Crystal record: LaAu3Al3 (Pmmn)

The starting structure is a guess, made by putting other elements into another crystal's structure, and relaxing or resizing it with learned potentials.

We optimised the atoms and lattice with plane-wave r2SCAN in our DFT code, keeping the symmetry. We then ran the hybrid HSE06 (our DFT code) on the result. For comparison we relaxed it with PBEsol (our DFT code) and the machine-learned potential PET-OMat-S.

Computing times, on virtual CPUs of a shared AMD EPYC server
Method | k-points | One run
r2SCAN (our DFT code) | 7×5×4 | 2 min on 1 CPU
r2SCAN (GPAW) | 7×5×4 | not given
PBEsol (our DFT code) | 7×5×4 | 63 s on 1 CPU
HSE06 (our DFT code) | 7×5×4 | 4.1 min on 8 CPUs
HSE12 (our DFT code) | 7×5×4 | 3.8 min on 8 CPUs
PET-OMat-S | n/a | under 1 s on 1 CPU
One run is the wall time to compute the 14-atom cell from scratch, at fixed geometry with those k-points, plus any analysis of its bands, orbitals and charges, which differs between methods.

HSE06 tends to make a metal's bands too wide and its moments too large, so a GGA is often nearer to measurement. The density of states is a broadened average over interpolated bands, and can be 20% or more from the value at the Fermi level itself.

The crystal is orthorhombic (Pmmn). Its primitive cell in extended XYZ format, in Å:
14
Lattice="4.4037 0 0 0 7.1391 0 0 0 8.6629" pbc="T T T"
Al 0 3.57 1.128
Al 2.202 0 7.535
Al 0 5.754 5.251
Al 2.202 4.955 3.411
Al 0 1.386 5.251
Al 2.202 2.184 3.411
La 0 0 2.065
La 2.202 3.57 6.597
Au 0 3.57 3.848
Au 2.202 0 4.815
Au 0 5.564 7.789
Au 2.202 5.145 0.874
Au 0 1.575 7.789
Au 2.202 1.994 0.874

At 0 K, PBEsol finds no imaginary vibration at the zone centre.

Property | r2SCAN | HSE06 | PBEsol | PET-OMat-S
Formation energy (eV/atom) | −0.729 | n/a | −0.704 | −0.701
Volume per atom (Å³) | 19.45 | n/a | 19.06 | 19.76
Bulk modulus (GPa) | n/a | n/a | 110 | 94
Density of states within 0.4 eV of E_F (states/eV per atom) | 0.39 | 0.34 | 0.41 | n/a
Shear modulus (GPa) | n/a | n/a | 36 | 30
Debye temperature from elasticity (K) | n/a | n/a | 237 | 217
Highest phonon at Γ (cm⁻¹) | n/a | n/a | 348 | 325

It has no band gap in r2SCAN. It has none in HSE06 or HSE12 either.